Relaxed structures from a DFT study of interstitial F in amorphous InGaZnO4 (cooled at 3 K/ps)

They can include metastable forms and reference structures, such as a clean host or a free molecule. Learned potentials proposed many of the starting structures, and made any amorphous part.

A periodic cell (24 Ga, 24 In, 96 O and 24 Zn atoms), relaxed in r2SCAN:
168
Lattice="12.9457 0 0 0 12.9457 0 0 0 12.9457" pbc="T T T"
O 7.973 2.979 0.02
Zn 3.474 4.919 0.022
In 11.101 8.315 0.031
O 2.232 6.339 0.119
Zn 3.357 7.889 0.143
O 5.561 1.189 0.156
Zn 1.091 2.529 0.188
O 8.187 12.911 0.191
O 5.244 7.792 0.367
O 12.355 6.598 0.498
Ga 4.633 12.519 0.607
O 9.44 7.418 0.786
O 5.166 4.389 0.861
Ga 11.878 4.775 0.911
In 2.297 10.508 0.886
Ga 9.787 0.576 0.966
Zn 12.378 11.492 1.006
Zn 7.223 1.597 1.302
O 12.196 9.531 1.289
Ga 9.234 3.66 1.409
O 7.628 10.064 1.398
In 6.354 5.98 1.496
In 4.31 2.49 1.569
Zn 5.793 9.329 1.639
O 4.394 10.822 1.575
O 10.858 12.315 1.796
In 1.071 6.788 1.943
O 2.338 8.606 1.896
Ga 8.609 8.585 1.892
O 3.763 0.507 2.031
O 0.863 1.972 1.999
O 7.954 4.75 2.146
O 1.138 11.702 2.062
O 0.433 4.844 2.186
O 9.091 1.804 2.266
O 10.818 4.119 2.317
O 7.062 7.729 2.387
Zn 1.919 0.509 2.565
O 6.088 2.147 2.779
Ga 1.173 3.425 3.049
O 2.941 6.305 3.049
Ga 11.828 9.18 3.042
O 3.073 3.508 3.069
O 9.916 9.078 3.178
O 12.745 7.641 3.409
Ga 3.22 8.087 3.483
O 4.862 8.882 3.542
O 5.65 5.703 3.594
Zn 4.516 10.891 3.601
Zn 11.002 12.157 3.671
Ga 3.937 4.969 3.823
Zn 1.029 11.303 4.023
Ga 5.869 0.919 4.095
In 7.702 4.703 4.147
O 12.191 10.647 4.075
Zn 11.303 4.323 4.177
O 5.902 12.036 4.226
Zn 9.266 1.687 4.262
In 6.469 7.684 4.406
O 1.29 0.292 4.551
O 0.078 3.362 4.562
O 8.407 6.632 4.568
O 2.874 10.948 4.717
Ga 9.261 9.694 4.79
O 9.456 3.556 4.938
O 9.442 11.538 4.908
O 11.02 0.72 5.017
O 4.323 1.372 5.012
O 2.285 8.017 5.029
O 7.448 9.511 5.049
O 7.527 1.044 5.122
In 0.339 7.082 5.335
O 11.372 5.943 5.38
Zn 7.342 11.823 5.505
In 0.074 1.626 5.633
O 3.933 4.517 5.624
O 6.776 4.107 5.824
Ga 9.748 6.758 5.787
In 2.984 12.851 5.844
O 9.907 8.596 6.141
Ga 3.871 2.763 6.158
Ga 10.308 12.429 6.338
O 6.096 7.368 6.432
In 2.132 9.592 6.366
Zn 6.931 2.272 6.485
O 0.209 8.774 6.523
O 2.269 1.979 6.704
Ga 9.389 3.846 6.809
In 5.53 5.408 6.834
O 0.854 5.759 6.883
In 7.302 9.086 7.143
O 11.44 11.238 7.132
O 1.772 11.505 7.144
O 9.09 5.648 7.153
O 11.157 3.604 7.291
O 7.908 11.255 7.269
Zn 11.964 5.347 7.398
O 5.236 2.537 7.466
In 11.445 9.151 7.564
O 4.207 12.724 7.571
O 9.878 0.629 7.688
O 12.847 1.096 7.695
O 8.213 2.851 7.835
O 3.111 8.383 7.803
O 3.945 5.569 8.249
In 2.123 6.558 8.227
O 11.315 7.056 8.152
O 5.705 9.887 8.189
Zn 11.144 1.988 8.335
In 0.026 11.945 8.364
Ga 4.883 1.142 8.644
In 1.677 1.796 8.748
Zn 3.065 11.684 8.686
O 8.077 8.205 8.828
Zn 6.652 11.438 8.804
O 6.544 5.217 8.872
Ga 4.473 8.836 8.947
In 8.534 6.217 9.08
Ga 7.382 3.492 9.339
O 0.321 10.076 9.342
O 10.542 9.382 9.427
In 9.357 12.575 9.402
O 6.143 0.164 9.529
O 1.615 12.699 9.644
O 3.534 1.732 9.707
Ga 4.926 5.718 9.766
O 3.514 10.21 9.802
O 1.409 3.524 9.864
Ga 11.331 7.219 9.957
O 11.403 12.39 10.037
O 11.401 2.576 10.193
O 8.783 4.404 10.164
O 12.293 5.581 10.247
O 1.9 7.233 10.158
O 5.136 7.545 10.209
O 8.203 11.066 10.212
Ga 8.889 9.148 10.302
Zn 1.765 9.195 10.311
O 8.672 1.258 10.485
O 6.283 2.805 10.605
Ga 12.705 3.804 10.621
O 9.63 7.121 10.738
In 11.795 10.408 10.842
Zn 3.267 3.149 10.914
O 4.364 4.779 11.177
O 12.322 8.197 11.237
Zn 11.808 0.87 11.322
In 6.806 0.848 11.405
In 9.599 2.913 11.453
Zn 4.242 10.726 11.483
Ga 1.515 12.617 11.514
O 7.464 8.945 11.557
In 0.677 6.425 11.657
Ga 6.257 7.638 11.748
O 0.69 1.252 11.761
O 10.016 9.95 12
O 2.742 9.407 12.12
Zn 6.318 4.01 12.158
O 0.293 11.335 12.186
O 5.783 11.596 12.201
O 7.037 5.992 12.255
Zn 9.027 6.066 12.325
O 0.052 4.083 12.448
O 3.059 12.149 12.425
In 7.884 10.887 12.463
O 10.708 1.579 12.72
O 10.16 4.548 12.832
O 2.97 3.019 12.87

A periodic cell (1 F, 24 Ga, 24 In, 96 O and 24 Zn atoms, charge -1), relaxed in r2SCAN:
169
Lattice="12.9457 0 0 0 12.9457 0 0 0 12.9457" pbc="T T T"
O 7.988 3.013 0.024
Zn 3.551 4.953 0.074
O 2.236 6.303 0.107
Zn 3.35 7.937 0.063
In 11.111 8.42 0.075
O 8.238 0.015 0.215
O 5.54 1.196 0.157
Zn 1.096 2.509 0.246
O 12.374 6.662 0.476
Ga 4.615 12.501 0.591
O 5.251 4.248 0.826
O 9.447 7.484 0.762
In 2.165 10.412 0.813
Ga 11.884 4.834 0.888
Ga 9.827 0.622 0.985
Zn 12.343 11.516 0.989
F 4.559 6.843 1.233
Zn 7.229 1.612 1.287
O 12.277 9.56 1.333
Ga 9.26 3.683 1.401
O 7.635 10.103 1.381
In 6.392 5.853 1.521
Zn 5.766 9.41 1.513
In 4.307 2.468 1.561
O 4.344 10.843 1.565
O 10.89 12.377 1.842
In 1.098 6.803 1.929
O 2.352 8.595 1.938
Ga 8.579 8.611 1.883
O 3.724 0.507 1.987
O 1.141 11.7 2.042
O 0.85 1.973 2.059
O 8.005 4.741 2.204
O 0.419 4.878 2.203
O 6.976 7.753 2.23
O 9.112 1.843 2.273
O 10.834 4.159 2.299
Zn 1.905 0.497 2.575
O 6.095 2.132 2.777
Ga 1.182 3.463 3.05
O 3.085 3.514 3.06
Ga 11.84 9.19 3.063
O 9.916 9.101 3.158
O 2.784 6.279 3.289
O 12.72 7.629 3.399
Ga 3.233 8.07 3.495
O 4.856 8.9 3.536
O 5.664 5.66 3.629
Zn 4.492 10.899 3.568
Zn 11.05 12.165 3.7
Ga 3.926 4.97 3.843
Zn 1.062 11.303 3.995
Ga 5.876 0.916 4.091
Zn 11.331 4.354 4.149
O 12.218 10.645 4.109
In 7.72 4.699 4.194
O 5.911 12.035 4.172
Zn 9.285 1.7 4.256
In 6.458 7.684 4.296
O 8.406 6.66 4.516
O 1.293 0.292 4.581
O 0.094 3.392 4.577
O 2.891 10.997 4.735
Ga 9.291 9.699 4.796
O 9.479 3.562 4.941
O 9.461 11.549 4.919
O 11.038 0.745 5.025
O 4.339 1.355 5.034
O 2.25 8.129 5.018
O 7.469 9.485 4.967
O 7.54 1.045 5.117
In 0.367 7.102 5.302
O 11.37 5.955 5.375
Zn 7.367 11.834 5.426
In 0.094 1.651 5.637
O 3.94 4.494 5.639
Ga 9.746 6.789 5.749
O 6.791 4.095 5.856
In 2.988 12.852 5.889
O 9.995 8.605 6.107
Ga 3.888 2.75 6.176
O 6.037 7.373 6.33
Ga 10.346 12.447 6.339
In 2.097 9.642 6.374
Zn 6.944 2.254 6.5
O 0.223 8.718 6.608
O 2.29 1.974 6.737
Ga 9.408 3.852 6.806
In 5.523 5.416 6.812
O 0.858 5.755 6.838
In 7.128 9.112 7.04
O 9.081 5.661 7.103
O 11.496 11.252 7.087
O 7.817 11.215 7.188
O 1.803 11.515 7.207
O 11.165 3.636 7.316
Zn 11.959 5.393 7.35
O 5.249 2.529 7.478
In 11.465 9.166 7.637
O 4.209 12.72 7.632
O 9.906 0.639 7.692
O 12.864 1.133 7.708
O 8.245 2.837 7.829
O 3.129 8.434 7.763
In 2.133 6.599 8.146
O 3.945 5.585 8.231
O 11.285 7.062 8.217
O 5.647 9.922 8.243
Zn 11.172 2.023 8.368
In 0.027 11.988 8.365
Ga 4.877 1.169 8.683
O 8.029 8.197 8.652
Zn 6.631 11.511 8.718
In 1.689 1.8 8.789
O 6.545 5.179 8.838
Zn 3.116 11.645 8.77
In 8.491 6.209 9.024
Ga 4.422 8.835 8.982
Ga 7.405 3.447 9.341
O 0.219 10.095 9.301
O 10.401 9.654 9.375
In 9.402 12.64 9.441
O 6.184 0.211 9.499
Ga 4.94 5.699 9.747
O 1.642 12.679 9.653
O 3.537 1.753 9.754
O 1.428 3.534 9.896
Ga 11.289 7.067 10.025
O 1.928 7.323 10.035
Ga 8.742 9.248 10.019
O 3.519 10.168 9.977
O 11.447 12.491 10.032
O 5.224 7.524 10.09
O 11.448 2.639 10.213
O 8.766 4.41 10.16
O 8.177 11.155 10.167
Zn 1.682 9.279 10.274
O 12.419 5.647 10.396
O 8.674 1.312 10.5
O 6.28 2.77 10.583
Ga 12.762 3.864 10.71
O 9.555 7.091 10.654
In 11.736 10.485 10.846
Zn 3.219 3.186 10.957
O 4.392 4.788 11.18
O 12.149 8.271 11.18
In 6.811 0.797 11.422
Zn 11.901 0.939 11.355
In 9.632 2.958 11.467
O 7.637 8.989 11.477
Ga 1.575 12.579 11.52
Zn 4.557 10.563 11.554
In 0.771 6.804 11.675
Ga 6.264 7.824 11.658
O 0.806 1.243 11.773
Zn 6.281 3.943 12.128
O 1.941 9.03 12.206
O 10.164 10.231 12.245
O 0.251 11.413 12.175
O 5.938 11.716 12.196
O 6.926 6.191 12.318
Zn 8.956 6.157 12.315
O 3.105 11.93 12.372
O 12.895 3.936 12.54
In 8.052 10.92 12.47
O 5.037 8.865 12.585
O 10.741 1.612 12.723
O 10.116 4.638 12.825
O 2.953 3.059 12.901

A periodic cell (1 F, 24 Ga, 24 In, 96 O and 24 Zn atoms, charge -1), relaxed in HSE06:
169
Lattice="12.9457 0 0 0 12.9457 0 0 0 12.9457" pbc="T T T"
O 7.992 3.013 0.031
O 5.544 1.201 0.132
Zn 3.56 4.965 0.058
O 2.217 6.311 0.099
Zn 3.336 7.937 0.062
In 11.119 8.425 0.067
Zn 1.102 2.526 0.235
O 8.243 12.942 0.217
O 12.373 6.659 0.487
Ga 4.614 12.52 0.572
O 9.461 7.495 0.749
O 5.259 4.243 0.823
Ga 11.88 4.835 0.895
In 2.231 10.43 0.856
Ga 9.826 0.616 0.984
Zn 12.353 11.495 0.996
F 4.558 6.81 1.2
Zn 7.232 1.6 1.275
O 12.248 9.55 1.345
Ga 9.258 3.682 1.409
O 7.642 10.079 1.357
In 4.306 2.475 1.55
In 6.397 5.842 1.526
Zn 5.772 9.412 1.51
O 4.353 10.863 1.568
O 10.902 12.389 1.84
O 3.71 0.526 1.948
In 1.098 6.801 1.933
Ga 8.586 8.599 1.881
O 2.352 8.591 1.951
O 1.153 11.691 2.044
O 0.865 1.99 2.052
O 7.995 4.724 2.224
O 0.419 4.883 2.211
O 6.992 7.734 2.239
O 9.119 1.843 2.269
O 10.83 4.17 2.303
Zn 1.9 0.502 2.565
O 6.079 2.094 2.755
Ga 1.19 3.468 3.049
O 3.092 3.527 3.051
Ga 11.832 9.178 3.071
O 9.909 9.092 3.167
O 2.785 6.283 3.299
O 12.74 7.635 3.412
Ga 3.232 8.069 3.503
O 4.859 8.891 3.524
O 5.663 5.665 3.626
Zn 4.501 10.888 3.587
Zn 11.036 12.15 3.696
Ga 3.929 4.974 3.845
Zn 1.06 11.305 3.998
Ga 5.869 0.909 4.09
O 12.217 10.64 4.099
Zn 11.348 4.362 4.151
In 7.737 4.723 4.21
O 5.919 12.033 4.166
Zn 9.278 1.711 4.255
In 6.462 7.68 4.29
O 8.416 6.662 4.542
O 1.299 0.289 4.583
O 0.1 3.368 4.573
Ga 9.287 9.689 4.805
O 2.893 10.997 4.752
O 9.465 11.537 4.934
O 11.04 0.732 5.029
O 4.333 1.338 5.032
O 9.476 3.568 4.956
O 2.264 8.14 5.031
O 7.473 9.46 4.976
O 7.529 1.056 5.111
In 0.38 7.131 5.316
O 11.386 5.964 5.376
Zn 7.374 11.839 5.418
In 0.093 1.631 5.622
O 3.95 4.48 5.636
Ga 9.765 6.792 5.763
O 6.788 4.123 5.855
In 2.98 12.848 5.896
O 10.02 8.604 6.1
Ga 3.89 2.736 6.169
O 6.023 7.37 6.311
Ga 10.356 12.445 6.345
In 2.107 9.643 6.388
Zn 6.952 2.281 6.493
O 0.224 8.756 6.59
O 2.295 1.967 6.734
Ga 9.422 3.864 6.817
In 5.511 5.426 6.805
O 0.877 5.798 6.848
In 7.103 9.103 7.037
O 9.108 5.669 7.123
O 11.49 11.254 7.114
O 7.79 11.191 7.171
O 1.793 11.511 7.208
O 11.171 3.645 7.327
Zn 11.98 5.399 7.347
O 5.249 2.511 7.463
In 11.471 9.168 7.628
O 4.191 12.715 7.63
O 9.903 0.631 7.696
O 12.87 1.126 7.689
O 8.247 2.858 7.828
O 3.117 8.441 7.788
O 3.952 5.61 8.231
In 2.141 6.611 8.171
O 11.33 7.079 8.211
O 5.646 9.906 8.253
Zn 11.185 2.022 8.358
In 0.028 11.985 8.373
O 8.035 8.193 8.63
Ga 4.868 1.161 8.669
Zn 6.635 11.505 8.711
In 1.687 1.799 8.773
O 6.544 5.187 8.833
Zn 3.094 11.65 8.779
In 8.481 6.206 9.027
Ga 4.416 8.842 8.999
Ga 7.401 3.454 9.339
O 0.222 10.11 9.324
O 10.424 9.59 9.388
O 6.164 0.201 9.494
In 9.405 12.669 9.455
O 3.531 1.768 9.724
Ga 4.947 5.708 9.745
O 1.628 12.696 9.656
O 1.398 3.511 9.888
Ga 11.289 7.091 10.013
Ga 8.738 9.254 9.991
O 3.518 10.174 9.979
O 11.433 12.487 10.025
O 1.895 7.312 10.059
O 5.22 7.528 10.104
O 8.204 11.159 10.143
O 11.426 2.631 10.216
O 8.75 4.406 10.169
Zn 1.672 9.274 10.312
O 12.387 5.632 10.388
O 8.653 1.309 10.513
O 6.28 2.767 10.575
O 9.557 7.068 10.634
Ga 12.738 3.85 10.705
In 11.725 10.487 10.84
Zn 3.212 3.185 10.944
O 4.386 4.789 11.163
O 12.165 8.253 11.194
In 6.791 0.786 11.405
Zn 11.898 0.932 11.361
O 7.631 9.003 11.444
In 9.615 2.953 11.473
Ga 1.556 12.576 11.526
Zn 4.532 10.554 11.579
In 0.737 6.733 11.674
Ga 6.271 7.831 11.667
O 0.798 1.241 11.786
Zn 6.284 3.917 12.134
O 2.001 9.111 12.231
O 10.163 10.223 12.231
O 0.205 11.443 12.156
O 5.935 11.717 12.189
O 6.934 6.209 12.335
Zn 8.966 6.157 12.31
O 3.098 11.95 12.374
O 12.896 3.959 12.532
In 8.056 10.913 12.46
O 5.045 8.861 12.597
O 10.719 1.606 12.712
O 10.111 4.625 12.834
O 2.96 3.074 12.892

A periodic cell (24 Ga, 24 In, 96 O and 24 Zn atoms), relaxed in HSE06:
168
Lattice="12.9457 0 0 0 12.9457 0 0 0 12.9457" pbc="T T T"
O 7.976 2.984 0.021
Zn 3.483 4.917 0.002
In 11.109 8.325 0.023
O 5.564 1.179 0.129
O 2.228 6.333 0.121
Zn 1.1 2.527 0.19
Zn 3.351 7.888 0.155
O 8.186 12.898 0.179
O 5.241 7.802 0.362
O 12.366 6.601 0.501
Ga 4.627 12.519 0.591
O 9.455 7.433 0.772
O 5.171 4.395 0.857
Ga 11.878 4.781 0.911
In 2.326 10.501 0.917
Ga 9.779 0.57 0.96
Zn 12.379 11.477 1.014
Zn 7.222 1.59 1.288
O 12.173 9.524 1.296
Ga 9.234 3.658 1.41
O 7.627 10.043 1.371
In 6.368 5.964 1.507
In 4.31 2.49 1.555
Zn 5.793 9.326 1.634
O 4.392 10.828 1.588
O 10.861 12.33 1.795
O 2.342 8.595 1.909
Ga 8.614 8.581 1.887
O 3.752 0.518 1.991
O 0.878 1.978 2.004
In 1.074 6.779 1.952
O 1.147 11.688 2.06
O 7.95 4.729 2.168
O 0.426 4.848 2.202
O 9.091 1.803 2.258
O 10.816 4.126 2.311
O 7.076 7.712 2.384
Zn 1.918 0.504 2.559
O 6.068 2.11 2.755
Ga 1.182 3.428 3.05
Ga 11.82 9.169 3.045
O 3.081 3.516 3.056
O 2.929 6.304 3.081
O 9.908 9.079 3.181
O 12.757 7.645 3.415
Ga 3.221 8.082 3.495
O 4.867 8.87 3.54
O 5.651 5.707 3.59
Zn 4.521 10.879 3.621
Zn 10.99 12.142 3.67
Ga 3.942 4.967 3.823
Zn 1.031 11.304 4.025
Ga 5.863 0.91 4.092
O 12.192 10.642 4.06
Zn 11.323 4.326 4.169
In 7.722 4.722 4.164
O 5.914 12.032 4.216
Zn 9.259 1.698 4.258
In 6.481 7.681 4.396
O 1.298 0.285 4.558
O 0.085 3.336 4.56
O 8.418 6.634 4.58
O 2.878 10.951 4.737
Ga 9.267 9.685 4.803
O 9.457 3.563 4.947
O 9.447 11.528 4.93
O 11.023 0.711 5.022
O 4.319 1.352 5.012
O 2.279 8.044 5.032
O 7.517 1.057 5.113
O 7.463 9.48 5.063
In 0.344 7.112 5.343
O 11.389 5.948 5.376
Zn 7.351 11.83 5.498
In 0.075 1.605 5.62
O 3.946 4.498 5.619
O 6.774 4.132 5.822
Ga 9.768 6.763 5.787
In 2.978 12.845 5.857
O 9.964 8.591 6.117
Ga 3.877 2.747 6.155
Ga 10.328 12.428 6.345
O 6.085 7.366 6.409
In 2.132 9.597 6.38
Zn 6.942 2.297 6.48
O 0.213 8.792 6.528
O 2.28 1.968 6.707
Ga 9.407 3.861 6.814
In 5.52 5.419 6.822
O 0.871 5.793 6.88
In 7.255 9.09 7.147
O 11.46 11.24 7.131
O 9.118 5.661 7.159
O 1.767 11.5 7.152
O 11.162 3.613 7.304
O 7.864 11.233 7.257
Zn 11.983 5.356 7.382
O 5.24 2.512 7.454
In 11.452 9.155 7.57
O 4.196 12.711 7.576
O 9.883 0.608 7.704
O 12.854 1.095 7.68
O 8.221 2.872 7.83
O 3.107 8.389 7.809
O 3.952 5.592 8.241
In 2.133 6.57 8.228
O 11.352 7.067 8.162
O 5.693 9.876 8.226
Zn 11.156 1.988 8.333
In 0.026 11.947 8.368
Ga 4.877 1.129 8.634
In 1.679 1.791 8.738
Zn 3.048 11.683 8.7
O 8.089 8.209 8.799
Zn 6.657 11.44 8.811
O 6.545 5.226 8.862
Ga 4.455 8.835 8.97
In 8.524 6.226 9.067
Ga 7.39 3.507 9.333
O 10.532 9.413 9.407
O 0.31 10.094 9.357
In 9.368 12.594 9.433
O 6.127 0.164 9.542
O 1.601 12.709 9.649
O 3.531 1.736 9.683
Ga 4.932 5.72 9.758
O 3.493 10.201 9.816
O 1.393 3.493 9.865
Ga 11.339 7.193 9.961
O 11.399 12.401 10.037
O 11.394 2.584 10.2
O 8.78 4.418 10.163
O 1.88 7.232 10.153
O 5.134 7.54 10.217
O 8.211 11.085 10.212
O 12.305 5.575 10.276
Zn 1.743 9.193 10.324
Ga 8.892 9.155 10.284
O 8.663 1.274 10.486
O 6.296 2.824 10.599
Ga 12.706 3.798 10.636
O 9.629 7.117 10.708
In 11.772 10.416 10.83
Zn 3.263 3.141 10.903
O 4.356 4.778 11.156
O 12.309 8.191 11.232
Zn 11.809 0.882 11.331
In 6.802 0.874 11.39
In 9.593 2.923 11.454
O 7.46 8.95 11.526
Zn 4.212 10.712 11.501
Ga 1.492 12.601 11.521
In 0.677 6.437 11.667
O 0.687 1.238 11.783
Ga 6.259 7.644 11.755
O 10.015 9.939 11.983
O 2.714 9.406 12.146
Zn 6.329 4.018 12.16
O 0.245 11.347 12.172
O 5.764 11.566 12.214
O 7.039 6.005 12.272
Zn 9.034 6.076 12.315
In 7.862 10.883 12.448
O 3.038 12.134 12.429
O 0.045 4.074 12.461
O 10.68 1.578 12.709
O 10.153 4.549 12.835
O 2.979 3.02 12.864
